Relaxed point defects in Mg2Si2AsP3 (C2)

Each is one defect in a periodic cell, named by the atoms that it adds and removes. Nearby atoms may have rearranged, and its site needn't be the most stable one. Unless it was free, the lattice is the bulk crystal's, which may come from another functional.

One P vacancy (As6Mg12P17Si12, charge +3), relaxed in r2SCAN:
47
Lattice="3.0899 -8.6287 5.0682 3.0899 8.6287 5.0682 -5.5876 0 10.1416" pbc="T T T"
Mg -1.089 -0.268 4.581
As 3.04 4.522 5.014
As 3.007 -1.251 5.143
Mg 1.139 -2.989 5.724
Mg 1.102 3.094 5.914
Si 3.345 -5.226 6.57
P -0.663 -1.497 6.671
Si 3.569 0.121 6.994
Si 3.48 5.729 7.013
P 1.661 1.233 7.467
P 1.719 7.009 7.583
P 1.722 -4.498 7.763
Si -0.153 -5.72 8.174
Si -0.127 0.079 8.194
Si -0.142 5.898 8.261
P -1.793 1.528 8.603
P 4.038 4.302 8.644
P 4.066 -1.304 8.655
Mg 2.076 2.846 9.417
Mg 2.18 -2.731 9.535
Mg -3.624 0.046 9.49
As 0.484 -6.896 10.115
As 0.266 -1.134 10.149
As 0.27 4.575 10.154
Mg -1.55 -2.904 10.731
Mg -1.592 2.846 10.745
Mg 4.306 0.038 10.809
P -3.536 -1.427 11.592
P 2.409 1.518 11.574
P 2.322 -4.102 11.67
Si 0.728 -5.624 12.077
Si 0.757 0.096 12.08
Si 0.693 5.761 12.13
P -1.116 -4.492 12.658
P -1.138 1.211 12.672
P -1.069 7.016 12.726
Si -2.925 -5.689 13.219
Si -2.52 -0.398 13.211
Si -2.929 5.917 13.302
P 1.244 4.288 13.737
P 1.3 -1.275 13.778
Mg -0.535 -2.867 14.507
Mg -0.657 2.84 14.566
As -2.484 -6.918 15.193
Mg 1.657 0.058 15.919
P -0.33 -4.201 16.717
P -0.318 1.484 16.657

One P vacancy (As6Mg12P17Si12, charge -3), loosely relaxed in r2SCAN:
47
Lattice="3.0899 -8.6287 5.0682 3.0899 8.6287 5.0682 -5.5876 0 10.1416" pbc="T T T"
P 1.016 -4.248 3.589
P 1.006 1.497 3.571
Mg -0.949 0.069 4.416
As 3.044 -6.896 5.126
As 2.946 -1.339 5.134
Mg 1.234 2.85 5.723
Mg 1.069 -3.298 6.034
P -0.647 -1.378 6.579
Si 3.483 0.001 7.006
Si 3.512 5.832 7.005
Si 3.496 -5.467 7.103
P 1.694 7.039 7.574
P 1.739 1.275 7.678
Si 0.056 -4.914 7.963
Si -0.101 0.066 8.241
Si -0.112 5.819 8.173
P 3.936 -1.515 8.631
P -1.784 1.516 8.674
Mg 1.925 -3.271 9.212
Mg -3.734 0.074 9.509
Mg 2.312 2.869 9.688
As 0.341 -6.688 9.905
As 0.325 -1.272 10.117
As 0.421 4.628 10.12
Mg -1.606 -2.909 10.734
Mg 4.144 0.03 10.754
Mg -1.343 2.847 10.86
P 2.421 -4.26 11.584
P -3.475 -1.393 11.611
P -3.27 4.314 11.618
P 2.376 1.54 11.788
Si 0.752 -5.709 12.03
Si 0.778 0 12.057
Si 0.659 5.92 12.093
P -1.152 7.154 12.604
P -1.091 -4.529 12.655
P -1.076 1.115 12.731
Si -2.913 5.861 13.215
Si -2.918 -5.707 13.27
Si -2.944 -0.004 13.313
P 1.247 -1.454 13.724
P 1.073 4.427 13.674
Mg -0.669 2.837 14.541
Mg -0.635 -2.928 14.601
As -2.491 4.594 15.188
Mg 1.613 0.139 15.704
P -0.398 1.446 16.695

One P vacancy (As6Mg12P17Si12, charge +1), loosely relaxed in r2SCAN:
47
Lattice="3.0899 -8.6287 5.0682 3.0899 8.6287 5.0682 -5.5876 0 10.1416" pbc="T T T"
P 0.964 -4.293 3.6
Mg -0.715 -0.12 4.483
As 3.028 -1.164 5.048
As 3.045 4.536 5.033
Mg 1.069 2.99 5.685
Mg 1.279 -2.965 5.759
P -0.625 -1.468 6.617
Si 3.587 -5.729 7.03
Si 3.532 0.094 6.971
Si 3.485 5.774 7.013
P 1.653 1.273 7.459
P 1.72 7.04 7.603
P 1.762 -4.566 7.676
Si -0.092 -5.714 8.21
Si -0.124 0.082 8.181
Si -0.143 5.917 8.247
P 4.042 -1.344 8.638
P -1.809 1.506 8.62
P -1.786 -4.294 8.688
Mg 2.103 2.868 9.42
Mg 2.138 -2.82 9.485
Mg -3.682 -0.011 9.482
As 0.516 -6.974 10.124
As 0.278 -1.133 10.145
As 0.279 4.579 10.127
Mg -1.561 -2.861 10.785
Mg 4.278 0.027 10.782
Mg -1.614 2.911 10.753
P -3.519 -1.405 11.624
P 2.368 1.524 11.608
P 2.362 -4.143 11.66
Si 0.744 -5.654 12.073
Si 0.667 0.123 12.091
Si 0.732 5.769 12.101
P -1.106 -4.513 12.657
P -1.21 1.293 12.659
P -1.072 6.979 12.69
Si -3.023 0.081 13.235
Si -2.915 -5.692 13.285
Si -2.935 5.86 13.27
P 1.236 -1.304 13.746
Mg -0.635 -2.852 14.512
Mg -0.628 2.873 14.565
As -2.463 -6.976 15.23
Mg 1.639 0.024 15.892
P -0.414 -4.222 16.703
P -0.325 1.485 16.696

One P vacancy (As6Mg12P17Si12, charge -1), loosely relaxed in r2SCAN:
47
Lattice="3.0899 -8.6287 5.0682 3.0899 8.6287 5.0682 -5.5876 0 10.1416" pbc="T T T"
P 0.966 -4.253 3.621
P 1.029 1.523 3.58
Mg -0.873 0.048 4.44
As 2.979 -1.328 5.126
As 3.053 4.616 5.084
As 3.049 -6.755 5.233
Mg 1.22 2.854 5.726
Mg 1.118 -3.307 6.033
P -0.635 -1.443 6.566
Si 3.502 0.021 6.988
Si 3.496 5.849 7.038
Si 3.576 -5.359 7.217
P 1.692 1.221 7.598
P 1.693 7.067 7.6
Si -0.19 -5.373 7.964
Si -0.118 0.023 8.21
Si -0.111 5.854 8.169
P 4.027 -1.433 8.638
P -1.801 1.495 8.622
Mg 2.263 -3.264 9.192
Mg 2.166 2.845 9.478
Mg -3.768 0.138 9.569
As 0.357 -6.761 9.958
As 0.379 -1.329 10.073
As 0.342 4.614 10.116
Mg -1.619 -2.9 10.744
Mg 4.275 0.056 10.764
Mg -1.433 2.833 10.795
P 2.42 -4.247 11.585
P -3.491 -1.388 11.618
P 2.353 1.504 11.616
P -3.236 4.383 11.654
Si 0.732 -5.669 12.029
Si 0.732 -0.012 12.033
Si 0.656 5.894 12.087
P -1.102 -4.503 12.666
P -1.104 1.129 12.667
P -1.096 7.17 12.671
Si -2.933 -5.67 13.306
Si -2.944 -0.002 13.306
Si -2.852 5.9 13.257
P 1.28 -1.389 13.726
P 1.04 4.372 13.686
Mg -0.767 2.827 14.545
Mg -0.602 -2.895 14.595
Mg 1.579 0.139 15.772
P -0.4 1.487 16.715

One P vacancy (As6Mg12P17Si12, charge +2, atomic moments summing to 0.4 μB), loosely relaxed in r2SCAN:
47
Lattice="3.0899 -8.6287 5.0682 3.0899 8.6287 5.0682 -5.5876 0 10.1416" pbc="T T T"
Mg -0.833 -0.178 4.522
As 3.045 4.522 5.022
As 3.114 -1.289 5.119
Mg 1.209 -2.94 5.717
Mg 1.107 3.042 5.846
Si 3.369 -5.29 6.62
P -0.652 -1.483 6.642
Si 3.55 0.079 6.972
Si 3.486 5.755 7.001
P 1.663 1.229 7.47
P 1.724 7.019 7.601
P 1.708 -4.489 7.733
Si -0.147 -5.721 8.182
Si -0.125 0.065 8.194
Si -0.135 5.91 8.262
P -1.805 1.5 8.607
P 4.036 4.315 8.646
P -1.821 -4.313 8.684
P 4.071 -1.313 8.664
Mg 2.083 2.856 9.412
Mg 2.181 -2.754 9.54
Mg -3.649 0.005 9.523
As 0.523 -6.935 10.102
As 0.261 4.57 10.145
As 0.268 -1.146 10.155
Mg -1.559 -2.89 10.772
Mg 4.279 0.036 10.821
Mg -1.587 2.836 10.757
P -3.512 -1.445 11.617
P 2.367 1.519 11.585
P 2.349 -4.127 11.675
Si 0.742 -5.65 12.072
Si 0.685 0.106 12.093
Si 0.708 5.761 12.114
P -1.103 -4.517 12.657
P -1.198 1.232 12.677
P -1.067 7.003 12.716
Si -2.934 -5.688 13.219
Si -2.875 -0.121 13.292
Si -2.928 5.9 13.301
P 1.282 -1.285 13.761
Mg -0.531 -2.879 14.494
Mg -0.648 2.844 14.548
As -2.498 -6.933 15.194
Mg 1.664 0.041 15.902
P -0.337 -4.214 16.715
P -0.328 1.472 16.664

One P vacancy (As6Mg12P17Si12, charge -2, atomic moments summing to 0.3 μB), loosely relaxed in r2SCAN:
47
Lattice="3.0899 -8.6287 5.0682 3.0899 8.6287 5.0682 -5.5876 0 10.1416" pbc="T T T"
P 1.052 1.47 3.579
P 0.992 -4.235 3.681
Mg -0.898 0.065 4.417
As 2.994 -1.346 5.139
As 3.066 4.61 5.102
As 3.068 -6.763 5.247
Mg 1.204 2.847 5.7
Mg 1.135 -3.262 6.169
P -0.68 -1.403 6.53
Si 3.512 0.013 6.998
Si 3.511 5.835 7.067
Si 3.563 -5.386 7.272
P 1.697 1.223 7.601
P 1.695 7.056 7.596
Si -0.17 -5.35 7.89
Si -0.123 5.843 8.137
Si -0.124 0.021 8.204
P -1.798 1.508 8.618
P 4.051 -1.411 8.673
Mg 2.194 -3.23 9.064
Mg 2.189 2.842 9.509
Mg -3.758 0.128 9.573
As 0.346 -6.732 9.923
As 0.369 -1.333 10.072
As 0.337 4.615 10.094
Mg -1.61 -2.919 10.721
Mg 4.281 0.068 10.779
Mg -1.437 2.845 10.801
P 2.402 -4.227 11.524
P -3.472 -1.41 11.624
P 2.33 1.469 11.629
P -3.249 4.373 11.685
Si 0.737 -5.662 12.008
Si 0.705 -0.027 12.026
Si 0.649 5.906 12.063
P -1.1 -4.504 12.666
P -1.105 1.143 12.678
P -1.105 7.169 12.665
Si -2.929 -5.669 13.327
Si -2.913 -0.031 13.324
Si -2.859 5.905 13.279
P 1.264 -1.411 13.723
P 1.051 4.378 13.652
Mg -0.748 2.84 14.547
Mg -0.602 -2.919 14.619
Mg 1.581 0.143 15.757
P -0.397 1.497 16.721

One P vacancy (As6Mg12P17Si12, charge -4, atomic moments summing to 0.4 μB), loosely relaxed in r2SCAN:
47
Lattice="3.0899 -8.6287 5.0682 3.0899 8.6287 5.0682 -5.5876 0 10.1416" pbc="T T T"
P 1.011 -4.246 3.593
P 0.981 1.495 3.561
Mg -1.043 0.139 4.37
As 3.033 -6.908 5.126
As 3.003 -1.299 5.129
Mg 1.24 2.834 5.733
Mg 1.099 -3.087 5.964
P -0.718 -1.273 6.512
Si 3.479 0.03 7.024
Si 3.513 5.808 7.007
Si 3.37 -5.473 7.124
P 1.688 6.998 7.58
P 1.734 1.291 7.726
Si 0.353 -4.743 7.89
Si -0.134 0.079 8.232
Si -0.127 5.775 8.167
P 3.981 -1.499 8.628
P -1.789 1.53 8.737
Mg 1.965 -3.155 9.226
Mg -3.75 0.065 9.5
As 0.241 -6.685 9.939
Mg 2.386 2.88 9.866
As 0.227 -1.312 10.092
As 0.425 4.617 10.137
Mg -1.666 -2.95 10.721
Mg 4.155 -0.02 10.75
Mg -1.36 2.858 10.887
P 2.395 -4.296 11.584
P -3.492 -1.384 11.622
P -3.333 4.268 11.615
P 2.386 1.363 11.817
Si 0.713 -5.775 12.034
Si 0.757 -0.06 12.007
Si 0.677 5.937 12.092
P -1.171 7.112 12.621
P -1.11 -4.546 12.665
P -1.07 1.109 12.723
Si -2.922 5.811 13.199
Si -2.934 -5.72 13.276
Si -2.95 0.021 13.324
P 1.231 4.442 13.613
P 1.237 -1.483 13.72
Mg -0.523 2.859 14.488
Mg -0.637 -2.958 14.608
As -2.451 4.561 15.178
Mg 1.611 0.112 15.737
P -0.407 1.459 16.675

One As vacancy (As5Mg12P18Si12, charge +3), loosely relaxed in r2SCAN:
47
Lattice="3.0899 -8.6287 5.0682 3.0899 8.6287 5.0682 -5.5876 0 10.1416" pbc="T T T"
P 0.928 1.392 3.548
Mg -0.987 -0.039 4.474
Mg 1.212 -2.821 5.662
Mg 1.164 2.902 5.71
P -0.681 -1.39 6.579
Si 3.443 0.074 7.005
Si 3.484 5.847 6.973
Si 3.633 -5.447 7.491
P 1.674 -4.524 7.503
P 1.652 1.275 7.57
P 1.686 6.978 7.648
Si -0.135 -5.678 8.229
Si -0.153 0.088 8.196
Si -0.149 5.804 8.198
P 4.086 -1.352 8.639
P 4.029 4.373 8.608
P -1.782 -4.231 8.686
P -1.825 1.549 8.655
Mg 2.128 -2.85 9.431
Mg -3.46 -0.192 9.409
Mg 2.119 2.87 9.456
As 0.299 -6.929 10.135
As 0.294 -1.143 10.136
As 0.299 4.559 10.136
Mg -1.548 -2.843 10.841
Mg -1.519 2.869 10.821
Mg 4.048 -0.201 10.863
P 2.376 -4.229 11.588
P -3.501 -1.338 11.638
P 2.42 1.545 11.62
P -3.43 4.368 11.672
Si 0.732 -5.678 12.043
Si 0.747 0.084 12.078
Si 0.744 5.801 12.076
P -1.089 6.982 12.623
P -1.055 1.273 12.704
Si -3.039 -5.442 12.783
P -1.08 -4.52 12.762
Si -2.85 0.082 13.275
Si -2.885 5.848 13.298
P 1.27 -1.393 13.696
Mg -0.618 -2.829 14.616
Mg -0.568 2.899 14.566
As -2.493 -1.182 15.208
As -2.495 4.554 15.207
Mg 1.58 -0.037 15.798
P -0.337 1.39 16.732

One As vacancy (As5Mg12P18Si12, charge -3), loosely relaxed in r2SCAN:
47
Lattice="3.0899 -8.6287 5.0682 3.0899 8.6287 5.0682 -5.5876 0 10.1416" pbc="T T T"
P 1.067 -4.351 3.519
P 1.048 1.485 3.742
Mg -0.883 -0.018 4.427
As 3.087 -1.281 5.063
Mg 1.223 -3.013 5.68
Mg 1.279 2.92 5.792
P -0.648 -1.422 6.566
Si 3.462 -6.091 6.905
Si 3.517 0.065 6.971
Si 3.513 5.888 7.042
P 1.642 7.103 7.503
P 1.78 -4.579 7.601
P 1.691 1.234 7.631
Si -0.103 -5.65 8.214
Si -0.145 0.062 8.209
Si -0.105 5.863 8.164
P -1.871 1.497 8.631
P -1.815 -4.242 8.677
P 4.182 -1.196 8.733
Mg 2.281 -2.824 9.448
Mg -4.095 0.459 9.47
Mg 2.242 2.888 9.495
As 0.298 -6.953 10.138
As 0.293 -1.235 10.141
As 0.304 4.58 10.131
Mg -1.695 -2.829 10.839
Mg 4.705 0.488 10.772
Mg -1.635 2.893 10.776
P -3.592 -1.193 11.538
P 2.406 -4.243 11.607
P 2.469 1.5 11.649
Si 0.694 -5.655 12.068
Si 0.743 0.063 12.071
Si 0.705 5.852 12.108
P -1.094 1.239 12.641
P -1.2 -4.599 12.682
P -1.047 7.084 12.754
Si -2.921 5.882 13.23
Si -2.924 0.072 13.3
Si -2.875 -6.119 13.387
P 1.238 -1.425 13.712
Mg -0.685 2.916 14.49
Mg -0.641 -3.014 14.587
As -2.495 4.651 15.208
Mg 1.478 -0.018 15.849
P -0.455 1.477 16.536
P -0.47 -4.353 16.746

One As vacancy (As5Mg12P18Si12, charge +1), relaxed in r2SCAN:
47
Lattice="3.0899 -8.6287 5.0682 3.0899 8.6287 5.0682 -5.5876 0 10.1416" pbc="T T T"
P 0.942 1.494 3.44
P 1.017 -4.242 3.65
Mg -0.915 0.001 4.429
Mg 1.144 2.87 5.639
Mg 1.19 -2.803 5.733
P -0.715 -1.352 6.582
Si 3.473 -5.676 6.863
Si 3.498 0.098 7.036
Si 3.545 5.775 7.002
P 1.695 -4.499 7.55
P 1.64 1.281 7.57
P 1.738 6.945 7.647
Si -0.109 -5.667 8.193
Si -0.179 0.093 8.225
Si -0.126 5.81 8.203
P -1.794 -4.253 8.652
P 4.094 -1.355 8.685
P -1.893 1.523 8.677
Mg -3.754 -0.042 9.396
Mg 2.168 -2.865 9.479
Mg 2.168 2.903 9.454
As 0.296 -6.931 10.136
As 0.293 -1.176 10.136
As 0.3 4.554 10.139
Mg -1.595 -2.855 10.79
Mg -1.563 2.899 10.82
Mg 4.313 -0.075 10.873
P 2.39 -4.251 11.621
P -3.516 -1.335 11.582
P 2.48 1.518 11.594
Si 0.704 -5.662 12.078
Si 0.77 0.087 12.05
Si 0.725 5.811 12.074
P -1.137 6.949 12.629
P -1.106 -4.496 12.711
P -1.043 1.281 12.706
Si -2.901 0.102 13.241
Si -2.943 5.776 13.27
Si -2.866 -5.686 13.433
P 1.311 -1.355 13.693
Mg -0.597 -2.809 14.536
Mg -0.543 2.864 14.644
As -2.495 -1.141 15.207
As -2.492 4.504 15.207
Mg 1.507 -0.002 15.845
P -0.408 -4.242 16.625
P -0.347 1.489 16.842

One As vacancy (As5Mg12P18Si12, charge -1), loosely relaxed in r2SCAN:
47
Lattice="3.0899 -8.6287 5.0682 3.0899 8.6287 5.0682 -5.5876 0 10.1416" pbc="T T T"
P 1.052 -4.35 3.554
P 1.093 1.501 3.754
Mg -0.851 0.02 4.47
As 3.088 -1.281 5.063
Mg 1.208 -2.982 5.71
Mg 1.284 2.912 5.819
P -0.658 -1.39 6.588
Si 3.514 -5.977 6.979
Si 3.491 0.052 6.972
Si 3.547 5.831 7.028
P 1.769 -4.57 7.609
P 1.733 7.053 7.605
P 1.659 1.223 7.653
Si -0.104 -5.645 8.205
Si -0.185 0.061 8.248
Si -0.11 5.872 8.192
P -1.837 -4.24 8.637
P 4.154 -1.247 8.721
P -1.91 1.519 8.664
Mg 2.257 -2.861 9.461
Mg -4.113 0.375 9.454
Mg 2.181 2.907 9.484
As 0.3 -6.938 10.137
As 0.295 -1.249 10.137
As 0.303 4.61 10.142
Mg -1.682 -2.849 10.8
Mg 4.657 0.294 10.837
Mg -1.577 2.911 10.793
P -3.578 -1.237 11.545
P 2.432 -4.234 11.634
P 2.501 1.509 11.613
Si 0.776 0.053 12.032
Si 0.704 -5.64 12.068
Si 0.703 5.88 12.091
P -1.172 -4.559 12.649
P -1.068 1.217 12.617
P -1.129 7.075 12.692
Si -2.94 5.842 13.249
Si -2.895 -5.983 13.277
Si -2.903 0.055 13.3
P 1.253 -1.394 13.694
Mg -0.689 2.907 14.451
Mg -0.619 -2.983 14.564
As -2.493 4.617 15.207
Mg 1.452 0.016 15.81
P -0.502 1.492 16.513
P -0.437 -4.336 16.723

One As vacancy (As5Mg12P18Si12, charge +2, atomic moments summing to 0.4 μB), relaxed in r2SCAN:
47
Lattice="3.0899 -8.6287 5.0682 3.0899 8.6287 5.0682 -5.5876 0 10.1416" pbc="T T T"
P 0.954 -4.246 3.556
P 0.978 1.471 3.61
Mg -0.908 -0.007 4.468
As 3.082 -1.186 5.078
Mg 1.205 -2.852 5.721
Mg 1.185 2.907 5.713
P -0.689 -1.375 6.59
Si 3.442 0.07 7.021
Si 3.488 5.848 6.977
Si 3.539 -5.679 7.1
P 1.698 -4.509 7.563
P 1.648 1.276 7.593
P 1.694 6.982 7.664
Si -0.114 -5.658 8.209
Si -0.167 0.093 8.218
Si -0.144 5.808 8.215
P -1.793 -4.242 8.675
P 4.103 -1.334 8.673
P -1.857 1.546 8.672
Mg -3.576 -0.133 9.42
Mg 2.163 -2.858 9.46
Mg 2.141 2.871 9.474
As 0.304 -6.934 10.125
As 0.304 -1.157 10.139
As 0.316 4.558 10.147
Mg -1.575 -2.822 10.801
Mg -1.544 2.896 10.835
Mg 4.179 -0.122 10.883
P 2.393 -4.235 11.613
P -3.51 -1.331 11.63
P 2.439 1.53 11.623
Si 0.735 -5.683 12.041
Si 0.752 0.08 12.076
Si 0.738 5.812 12.086
P -1.112 6.968 12.636
P -1.076 -4.497 12.724
P -1.07 1.251 12.699
Si -3.024 -5.447 12.815
Si -2.903 0.092 13.29
Si -2.922 5.808 13.276
P 1.272 -1.39 13.702
Mg -0.614 -2.836 14.622
Mg -0.577 2.886 14.555
As -2.483 4.553 15.211
Mg 1.586 -0.039 15.81
P -0.384 -4.273 16.703
P -0.342 1.399 16.735

One Mg vacancy (As6Mg11P18Si12, charge -2), relaxed in r2SCAN:
47
Lattice="3.0899 -8.6287 5.0682 3.0899 8.6287 5.0682 -5.5876 0 10.1416" pbc="T T T"
P 0.959 -4.271 3.546
P 0.833 1.439 3.503
As 3.048 -1.157 5.04
As 3.015 4.522 5.053
Mg 1.066 2.778 5.63
Mg 1.084 -2.785 5.654
P -0.79 -1.302 6.483
Si 3.537 -5.654 7.007
Si 3.523 0.08 6.995
Si 3.439 5.821 6.99
P 1.681 -4.453 7.54
P 1.674 1.245 7.586
P 1.766 7.058 7.758
Si -0.169 0.044 8.162
Si -0.056 5.859 8.197
Si -0.087 -5.678 8.264
P -1.828 -4.29 8.692
P 4.075 -1.342 8.68
P -1.815 1.526 8.656
Mg 2.176 -2.872 9.482
Mg -3.707 0.011 9.493
Mg 2.16 2.865 9.487
As 0.575 -6.984 10.108
As 0.308 -1.16 10.141
As 0.312 4.587 10.165
Mg -1.571 -2.862 10.789
Mg -1.573 2.902 10.795
Mg 4.377 -0.009 10.916
P 2.403 -4.233 11.649
P -3.498 -1.41 11.611
P 2.442 1.513 11.646
Si 0.709 -5.678 12.039
Si 0.757 0.083 12.1
Si 0.765 5.834 12.128
P -1.103 -4.489 12.679
P -1.114 1.229 12.654
P -1.096 6.982 12.694
Si -2.928 -5.679 13.243
Si -3.002 0.115 13.231
Si -2.939 5.834 13.275
P 1.308 -1.368 13.746
Mg -0.635 -2.815 14.541
Mg -0.663 2.858 14.55
As -2.49 -6.905 15.196
Mg 1.724 0.041 15.854
P -0.382 -4.206 16.662
P -0.323 1.464 16.669

One Mg vacancy (As6Mg11P18Si12, charge -1, atomic moments summing to 0.5 μB), relaxed in r2SCAN:
47
Lattice="3.0899 -8.6287 5.0682 3.0899 8.6287 5.0682 -5.5876 0 10.1416" pbc="T T T"
P 0.965 -4.277 3.54
P 0.893 1.543 3.544
As 3.072 -6.924 5.049
As 3.048 -1.178 5.048
As 3.033 4.526 5.044
Mg 1.071 -2.783 5.633
Mg 1.108 2.828 5.714
P -0.794 -1.296 6.485
Si 3.492 -5.628 6.966
Si 3.53 0.073 6.991
Si 3.445 5.816 6.988
P 1.661 -4.432 7.532
P 1.688 1.235 7.6
P 1.778 7.076 7.738
Si -0.085 -5.677 8.238
Si -0.16 0.043 8.169
Si -0.051 5.883 8.222
P -1.819 -4.295 8.695
P 4.071 -1.355 8.667
P -1.807 1.52 8.653
Mg 2.169 -2.865 9.483
Mg -3.708 0.014 9.489
Mg 2.167 2.864 9.489
As 0.571 -6.981 10.106
As 0.301 -1.163 10.147
As 0.319 4.587 10.165
Mg -1.573 -2.862 10.789
Mg -1.566 2.899 10.785
Mg 4.333 -0.019 10.884
P -3.509 -1.41 11.604
P 2.414 1.508 11.648
P 2.423 -4.203 11.659
Si 0.754 -5.668 12.056
Si 0.728 0.08 12.109
Si 0.767 5.823 12.13
P -1.093 -4.512 12.657
P -1.152 1.232 12.656
P -1.089 6.97 12.704
Si -2.925 -5.689 13.234
Si -3.013 0.071 13.242
Si -2.945 5.828 13.267
P 1.294 -1.368 13.753
Mg -0.635 -2.839 14.53
Mg -0.655 2.855 14.548
Mg 1.718 0.005 15.864
P -0.383 -4.23 16.664
P -0.313 1.454 16.661

One Si vacancy (As6Mg12P18Si11, charge -4), relaxed in r2SCAN:
47
Lattice="3.0899 -8.6287 5.0682 3.0899 8.6287 5.0682 -5.5876 0 10.1416" pbc="T T T"
P 0.97 1.446 3.452
P 1.018 -4.283 3.558
Mg -0.824 0.047 4.41
As 2.991 4.656 5.028
Mg 1.188 2.788 5.533
Mg 1.281 -3.01 5.821
P -0.648 -1.38 6.55
Si 3.524 0.05 6.995
Si 3.513 5.805 7.006
P 1.694 -4.628 7.632
P 1.702 1.27 7.587
P 1.694 7.022 7.593
Si -0.154 -5.54 8.214
Si -0.123 0.092 8.193
Si -0.111 5.817 8.175
P 4.098 -1.333 8.675
P -1.786 1.536 8.695
Mg 2.179 -2.94 9.358
Mg 2.231 2.871 9.517
Mg -3.799 0.141 9.576
As 0.282 -6.916 10.128
As 0.326 -1.2 10.118
As 0.324 4.576 10.144
Mg -1.6 -2.886 10.769
Mg 4.484 0.158 10.772
Mg -1.684 2.96 10.882
P 2.436 -4.271 11.59
P -3.471 -1.407 11.65
P 2.423 1.505 11.673
Si 0.73 -5.679 12.08
Si 0.727 0.075 12.069
Si 0.72 5.87 12.098
P -1.164 1.145 12.637
P -1.107 -4.517 12.655
P -1.017 7.132 12.731
Si -2.871 5.893 13.141
Si -2.901 -5.808 13.267
Si -3.022 0.014 13.388
P 1.273 -1.4 13.708
P 1.091 4.351 13.733
Mg -0.857 2.88 14.45
Mg -0.531 -2.993 14.669
As -2.42 -1.303 15.249
As -2.407 -6.708 15.297
Mg 1.494 0.025 15.849
P -0.451 1.519 16.563
P -0.42 -4.229 16.796

One Si vacancy (As6Mg12P18Si11, charge -3, atomic moments summing to 0.5 μB), relaxed in r2SCAN:
47
Lattice="3.0899 -8.6287 5.0682 3.0899 8.6287 5.0682 -5.5876 0 10.1416" pbc="T T T"
P 0.976 -4.246 3.537
P 0.956 1.463 3.48
Mg -0.815 0.032 4.415
As 3.045 4.637 5.016
As 3.04 -6.653 5.274
Mg 1.223 2.785 5.566
Mg 1.264 -2.938 5.728
P -0.637 -1.375 6.56
Si 3.521 0.052 7.019
Si 3.503 5.832 6.977
P 1.69 -4.681 7.446
P 1.697 1.268 7.607
P 1.684 7.022 7.592
Si -0.157 -5.637 8.149
Si -0.13 0.086 8.213
Si -0.117 5.811 8.163
P 4.117 -1.356 8.673
P -1.806 1.55 8.691
Mg 2.243 -3.013 9.312
Mg 2.207 2.888 9.51
Mg -3.798 0.185 9.637
As 0.287 -6.935 10.109
As 0.342 -1.246 10.102
As 0.31 4.587 10.146
Mg -1.606 -2.878 10.779
Mg 4.389 0.105 10.782
Mg -1.667 2.969 10.893
P 2.426 -4.289 11.578
P 2.372 1.466 11.626
P -3.475 -1.376 11.658
Si 0.704 -5.678 12.067
Si 0.699 0.033 12.063
Si 0.734 5.878 12.094
P -1.122 -4.503 12.679
P -1.153 1.158 12.651
P -0.995 7.148 12.771
Si -2.84 5.883 13.141
Si -2.948 -5.741 13.303
Si -3.022 0.05 13.396
P 1.281 -1.405 13.711
P 1.184 4.36 13.718
Mg -0.753 2.866 14.492
Mg -0.519 -2.969 14.673
As -2.401 -1.268 15.247
Mg 1.51 0.005 15.86
P -0.418 1.504 16.641
P -0.412 -4.22 16.789

One interstitial P atom (As6Mg12P19Si12, charge +1), relaxed in r2SCAN:
49
Lattice="3.0899 -8.6287 5.0682 3.0899 8.6287 5.0682 -5.5876 0 10.1416" pbc="T T T"
P 0.989 1.51 3.591
Mg -0.902 0.032 4.462
As 3.091 -1.182 5.115
Mg 1.192 -2.866 5.725
Mg 1.213 2.919 5.714
P -0.71 -1.378 6.564
Si 3.516 0.103 7.036
Si 3.527 -5.614 7.09
Si 3.484 5.725 7.167
P 1.697 -4.454 7.634
P 1.657 1.254 7.579
P 1.718 6.986 7.688
Si -0.116 -5.643 8.217
Si -0.167 0.073 8.179
Si -0.127 5.836 8.227
P -1.825 -4.245 8.646
P -1.614 1.811 8.587
P 4.139 -1.29 8.717
P 4.02 4.237 8.757
Mg 2.177 -2.757 9.472
Mg 2.089 2.788 9.514
Mg -4.43 -0.779 9.705
As 0.309 -6.896 10.148
As 0.258 -1.131 10.144
P -3.134 1.243 10.064
As 0.313 4.551 10.142
Mg -1.599 -2.827 10.754
Mg 4.349 0.002 10.902
Mg -1.537 2.975 11.012
P 2.442 -4.148 11.575
P 2.457 1.501 11.659
P -3.502 -1.533 11.843
Si 0.722 -5.515 11.985
Si 0.757 0.079 12.104
Si 0.734 5.807 12.059
P -1.145 6.942 12.535
P -1.108 -4.415 12.658
P -1.024 1.239 12.778
Si -2.905 -5.633 13.214
Si -2.894 0.089 13.317
Si -2.951 5.826 13.275
P 1.29 -1.375 13.733
Mg -0.607 -2.836 14.589
Mg -0.599 2.906 14.61
As -2.379 -6.832 15.194
As -2.465 4.597 15.252
Mg 1.515 0.052 15.829
P -0.402 -4.212 16.741
P -0.367 1.505 16.709
